Relaxed structures from a DFT study of one Au atom on free-standing pristine graphene

They can include metastable forms and reference structures, such as a clean host or a free molecule. Learned potentials proposed many of the starting structures, and made any amorphous part.

A slab (AuC72, net moment 1 μB), relaxed in r2SCAN+rVV10:
73
Lattice="14.7285 0 0 -7.3642 12.7552 0 0 0 14" pbc="T T F"
C 6.136 0.709 5.743
C 8.59 0.708 5.75
C 4.908 1.417 5.745
C 7.363 1.417 5.744
C 4.909 2.834 5.745
C 7.363 2.834 5.744
C 9.818 2.835 5.749
C 1.227 3.544 5.75
C 3.681 3.543 5.746
C 6.136 3.543 5.743
C 8.59 3.543 5.744
C 11.045 3.544 5.748
C -1.228 4.961 5.746
C 1.227 4.961 5.744
C 3.681 4.96 5.744
C 6.136 4.96 5.744
C 8.591 4.96 5.742
C 11.045 4.961 5.742
C -2.456 5.67 5.742
C -0.001 5.67 5.743
C 2.454 5.669 5.743
C 4.908 5.669 5.745
C 7.363 5.669 5.744
C 9.818 5.669 5.741
C -2.456 7.086 5.74
C -0.001 7.086 5.741
C 2.453 7.086 5.743
C 4.908 7.086 5.75
C 7.364 7.086 5.749
C 9.819 7.086 5.742
C -3.683 7.795 5.741
C -1.229 7.795 5.74
C 1.226 7.795 5.743
C 3.68 7.794 5.749
C 8.591 7.794 5.747
C -3.682 9.212 5.745
C -1.228 9.212 5.74
C 1.226 9.212 5.746
C -2.456 9.921 5.742
C -0.002 9.921 5.742
C -2.455 11.338 5.743
C -0.002 11.338 5.743
C -3.682 12.047 5.749
C -1.229 12.047 5.742
C 1.225 12.047 5.749
C 1.228 0.709 5.777
C 3.682 0.708 5.751
C 11.044 0.709 5.776
C 13.5 0.721 5.819
C 0 1.421 5.783
C 2.453 1.417 5.758
C 9.818 1.417 5.757
C 12.271 1.421 5.782
C -0.001 2.837 5.76
C 2.454 2.835 5.751
C 12.272 2.837 5.759
C -1.229 3.545 5.756
C 6.136 7.795 5.757
C 3.679 9.21 5.759
C 6.136 9.211 5.776
C 8.593 9.21 5.758
C -4.909 9.92 5.755
C 2.452 9.92 5.756
C 4.906 9.917 5.782
C 7.366 9.917 5.781
C -4.908 11.337 5.759
C 2.451 11.337 5.759
C 4.898 11.332 5.819
C 7.374 11.332 5.818
C -6.134 12.046 5.782
C 3.677 12.046 5.782
C 6.136 12.047 5.899
Au 6.131 12.045 8.26

A slab (AuC72, net moment 1 μB), relaxed in r2SCAN+rVV10:
73
Lattice="14.7285 0 0 -7.3642 12.7552 0 0 0 14" pbc="T T F"
C 6.12 0.717 5.74
C 8.574 0.718 5.736
C 4.892 1.426 5.746
C 7.347 1.426 5.735
C 9.802 1.426 5.743
C 2.438 2.846 5.746
C 4.892 2.844 5.736
C 7.347 2.844 5.738
C 9.802 2.844 5.747
C -1.245 3.554 5.749
C 1.21 3.554 5.745
C 3.665 3.554 5.734
C 6.119 3.552 5.736
C 8.574 3.552 5.746
C -1.245 4.97 5.745
C 1.21 4.971 5.735
C 3.665 4.97 5.731
C 6.12 4.97 5.742
C -0.017 5.679 5.738
C 2.438 5.679 5.731
C 4.892 5.678 5.738
C -0.017 7.096 5.738
C 2.438 7.096 5.733
C 4.892 7.095 5.747
C -1.244 7.804 5.748
C 1.21 7.804 5.734
C 3.664 7.804 5.742
C 1.21 9.221 5.736
C 3.664 9.221 5.749
C -0.017 9.93 5.74
C 2.437 9.93 5.74
C -0.017 11.347 5.737
C 2.437 11.347 5.741
C -1.243 12.056 5.743
C 1.21 12.056 5.735
C 1.21 0.731 5.823
C 3.666 0.718 5.772
C 11.029 0.717 5.752
C 13.483 0.718 5.782
C -0.019 1.431 5.783
C 2.439 1.43 5.777
C 12.257 1.426 5.761
C -0.017 2.846 5.755
C 12.257 2.844 5.753
C 11.029 3.552 5.752
C 8.574 4.97 5.756
C 11.029 4.97 5.756
C -2.472 5.678 5.753
C 7.347 5.678 5.756
C 9.802 5.678 5.763
C -2.471 7.095 5.757
C 7.347 7.095 5.77
C 9.802 7.095 5.776
C -3.699 7.803 5.772
C 6.119 7.803 5.765
C 8.574 7.804 5.785
C -3.697 9.22 5.781
C -1.244 9.221 5.75
C 6.118 9.219 5.779
C 8.575 9.22 5.806
C -4.924 9.927 5.808
C -2.471 9.929 5.767
C 4.891 9.929 5.768
C 7.344 9.926 5.808
C -4.915 11.341 5.837
C -2.469 11.346 5.763
C 4.89 11.346 5.769
C 7.336 11.341 5.84
C -3.695 12.055 5.788
C 3.663 12.056 5.751
C 6.115 12.055 5.795
C -6.154 12.057 5.917
Au -6.168 12.069 8.269

A slab (AuC72, net moment 1 μB), relaxed in r2SCAN+rVV10:
73
Lattice="14.7285 0 0 -7.3642 12.7552 0 0 0 14" pbc="T T F"
C 6.145 0.704 5.743
C 8.598 0.704 5.75
C 4.918 1.412 5.744
C 7.371 1.413 5.746
C 4.917 2.829 5.747
C 7.371 2.829 5.748
C 6.144 3.538 5.746
C 3.689 4.956 5.749
C 6.144 4.956 5.748
C 4.916 5.664 5.747
C 2.462 7.082 5.748
C 4.917 7.081 5.747
C 3.689 7.79 5.747
C 6.144 7.79 5.748
C -3.674 9.207 5.747
C -1.22 9.207 5.748
C 1.234 9.207 5.749
C 3.689 9.207 5.748
C -4.902 9.915 5.748
C -2.447 9.916 5.746
C 0.007 9.916 5.748
C 2.461 9.916 5.749
C -2.447 11.333 5.745
C 0.007 11.333 5.746
C -3.674 12.041 5.75
C -1.22 12.042 5.743
C 1.234 12.042 5.749
C 1.245 0.698 5.809
C 3.692 0.703 5.751
C 11.051 0.703 5.765
C 13.498 0.697 5.817
C 2.466 1.412 5.772
C 9.825 1.412 5.757
C 12.276 1.412 5.786
C 0.007 2.842 5.817
C 2.463 2.83 5.77
C 9.826 2.829 5.76
C 12.28 2.83 5.783
C -1.222 3.542 5.787
C 1.236 3.542 5.779
C 3.689 3.538 5.753
C 8.599 3.538 5.754
C 11.054 3.538 5.768
C -1.221 4.958 5.768
C 1.235 4.958 5.761
C 8.599 4.955 5.755
C 11.054 4.956 5.763
C -2.448 5.665 5.761
C 0.007 5.666 5.763
C 2.462 5.665 5.751
C 7.371 5.664 5.751
C 9.826 5.664 5.757
C -2.448 7.082 5.754
C 0.007 7.082 5.755
C 7.372 7.081 5.75
C 9.826 7.081 5.753
C -3.675 7.79 5.751
C -1.22 7.791 5.753
C 1.234 7.791 5.75
C 8.599 7.79 5.751
C 6.144 9.207 5.752
C 8.599 9.207 5.751
C 4.916 9.915 5.751
C 7.371 9.916 5.756
C -4.9 11.331 5.753
C 2.461 11.333 5.753
C 4.915 11.331 5.761
C 7.372 11.332 5.772
C -6.127 12.039 5.774
C 3.688 12.041 5.761
C 6.141 12.038 5.78
C 0.007 1.412 5.893
Au 0.007 1.413 8.257

A slab (AuC72, net moment 1 μB), relaxed in r2SCAN+rVV10:
73
Lattice="14.7285 0 0 -7.3642 12.7552 0 0 0 14" pbc="T T F"
C 7.031 10.847 5.749
C 5.877 11.514 5.749
C 7.315 9.813 6.749
C 4.84 11.242 6.748
C 6.089 9.121 7.099
C 4.853 9.834 7.098
C 8.578 9.228 7.211
C 3.701 12.044 7.21
C 7.369 7.074 7.434
C 6.125 7.756 7.411
C 8.59 7.811 7.38
C 3.653 9.183 7.41
C 2.44 9.92 7.432
C 2.468 11.345 7.378
C 11.111 0.684 7.515
C 9.817 7.106 7.54
C -4.965 9.965 7.516
C 1.244 12.056 7.537
C 8.626 0.713 7.577
C 9.874 1.403 7.592
C 8.616 4.96 7.626
C 7.383 5.67 7.591
C 9.832 5.681 7.62
C 4.905 7.076 7.609
C -3.698 7.828 7.58
C 3.673 7.787 7.609
C 1.217 9.229 7.59
C -3.724 9.254 7.593
C -0.014 9.943 7.624
C 0.002 11.356 7.616
C 6.159 0.728 7.743
C 7.395 1.426 7.677
C 7.394 2.84 7.705
C 9.86 2.83 7.672
C 8.628 3.542 7.67
C 11.079 3.548 7.722
C 6.156 4.968 7.709
C 11.061 4.973 7.7
C -2.451 5.699 7.747
C 4.924 5.674 7.743
C -2.464 7.118 7.68
C 2.45 7.102 7.743
C -1.239 7.824 7.707
C 1.223 7.817 7.709
C -1.249 9.244 7.67
C -2.481 9.955 7.671
C -2.468 11.37 7.719
C -1.226 12.067 7.696
C 12.342 1.399 7.825
C 12.31 2.839 7.84
C 6.166 3.552 7.772
C -0.008 7.117 7.774
C -4.961 11.389 7.824
C -3.698 12.082 7.837
C 4.939 1.439 7.87
C 4.938 2.854 7.877
C 3.711 3.575 7.948
C -1.225 4.998 7.874
C 3.697 4.984 7.868
C 0.001 5.705 7.88
C 2.466 5.694 7.868
Au 6.709 11.623 7.936
C 3.704 0.739 7.96
C -1.214 3.579 7.964
C 1.239 5.002 7.95
C 2.503 1.475 8.114
C 0.024 2.907 8.115
C 2.488 2.888 8.069
C 1.255 3.6 8.07
C 13.566 0.796 8.175
C -6.095 12.148 8.174
C 1.287 0.787 8.25
C 0.036 1.509 8.251

A slab (AuC72, net moment 1 μB), relaxed in r2SCAN+rVV10:
73
Lattice="14.7285 0 0 -7.3642 12.7552 0 0 0 14" pbc="T T F"
C -5.834 11.87 5.489
C 1.442 0.537 5.773
C -4.67 11.198 5.804
C 7.619 11.235 5.774
C -4.784 9.816 6.112
C -3.53 11.989 6.107
C 3.768 0.669 6.226
C 2.498 1.339 6.225
C 8.668 9.157 6.234
C 7.452 9.921 6.229
C -2.352 11.295 6.448
C 4.941 1.395 6.534
C 8.627 7.779 6.544
C -3.595 9.144 6.455
C -2.373 9.873 6.567
C 6.158 0.697 6.718
C 4.882 2.816 6.665
C 7.365 7.119 6.672
C 9.839 7.074 6.731
C -3.642 7.761 6.73
C -1.176 12.028 6.718
C 2.381 2.736 6.766
C 3.621 3.497 6.763
C 6.101 3.547 6.787
C 6.11 4.975 6.806
C 7.342 5.698 6.791
C 6.146 7.87 6.767
C 6.185 9.324 6.769
C 7.328 2.847 6.933
C 3.657 4.931 6.92
C 8.563 4.985 6.937
C 4.89 5.68 6.868
C 4.921 7.121 6.921
C -1.178 9.183 6.874
Au 14.719 0.004 6.998
C 7.344 1.426 6.962
C 9.8 5.682 6.971
C -2.436 7.073 7
C -1.199 7.77 7.033
C 0.036 9.908 7.026
C 0.022 11.328 6.988
C 8.542 3.571 7.087
C 2.442 5.633 7.075
C 2.474 7.074 7.124
C 3.706 7.822 7.076
C 8.542 0.727 7.231
C 1.178 3.431 7.233
C 1.217 4.885 7.229
C 11.005 4.994 7.241
C -2.476 5.681 7.245
C 0.021 7.057 7.188
C 1.253 7.78 7.175
C 1.263 9.207 7.184
C 3.741 9.258 7.228
C 4.981 10.018 7.233
C 1.207 12.058 7.233
C -0.003 5.637 7.316
C 2.481 9.938 7.31
C 9.737 2.881 7.393
C -1.264 4.977 7.44
C 2.422 11.361 7.432
C 9.717 1.459 7.509
C 10.958 3.61 7.514
C -0.092 2.836 7.772
C -1.307 3.6 7.756
C 4.861 11.415 7.771
C 3.592 12.086 7.751
C 10.891 0.767 7.864
C 12.144 2.939 7.868
C -0.261 1.523 8.234
C 12.028 1.558 8.179
C 5.913 12.218 8.234
C 13.189 0.887 8.511

A slab (AuC72, net moment 1 μB), relaxed in r2SCAN+rVV10:
73
Lattice="14.7285 0 0 -7.3642 12.7552 0 0 0 14" pbc="T T F"
Au -6.14 12.04 5.739
C -6.138 12.056 8.103
C 1.226 0.731 8.182
C 3.682 0.719 8.224
C 13.499 0.719 8.224
C -0.003 1.431 8.218
C 2.455 1.431 8.218
C 4.908 1.427 8.243
C 12.272 1.427 8.243
C -0.002 2.847 8.241
C 2.454 2.847 8.241
C 1.226 3.554 8.244
C 8.59 7.805 8.246
C -3.681 9.22 8.244
C 6.133 9.22 8.243
C 8.59 9.22 8.227
C -4.908 9.927 8.221
C -2.455 9.93 8.246
C 4.907 9.93 8.245
C 7.36 9.927 8.22
C -4.9 11.341 8.183
C -2.454 11.347 8.242
C 4.906 11.347 8.242
C 7.352 11.341 8.182
C -3.679 12.056 8.219
C 6.131 12.056 8.218
C 6.136 0.718 8.251
C 8.59 0.718 8.258
C 11.045 0.718 8.251
C 7.363 1.427 8.257
C 9.817 1.427 8.257
C 4.908 2.845 8.251
C 7.363 2.844 8.258
C 9.818 2.844 8.258
C 12.272 2.845 8.251
C -1.229 3.554 8.251
C 3.681 3.554 8.251
C 6.135 3.553 8.257
C 8.59 3.553 8.259
C 11.045 3.553 8.257
C -1.229 4.971 8.258
C 1.226 4.971 8.254
C 3.681 4.971 8.258
C 6.135 4.97 8.26
C 8.59 4.97 8.259
C 11.045 4.97 8.26
C -2.456 5.679 8.26
C -0.002 5.679 8.258
C 2.453 5.679 8.258
C 4.908 5.679 8.26
C 7.363 5.679 8.259
C 9.817 5.679 8.259
C -2.456 7.095 8.259
C -0.001 7.096 8.261
C 2.453 7.096 8.261
C 4.908 7.095 8.259
C 7.362 7.096 8.254
C 9.818 7.096 8.254
C -3.683 7.803 8.254
C -1.229 7.804 8.259
C 1.226 7.805 8.261
C 3.68 7.804 8.259
C 6.134 7.803 8.254
C -1.228 9.221 8.256
C 1.226 9.222 8.261
C 3.68 9.221 8.255
C -0.001 9.93 8.259
C 2.453 9.93 8.259
C -0.001 11.347 8.258
C 2.453 11.347 8.258
C -1.228 12.056 8.252
C 1.226 12.056 8.259
C 3.679 12.056 8.252
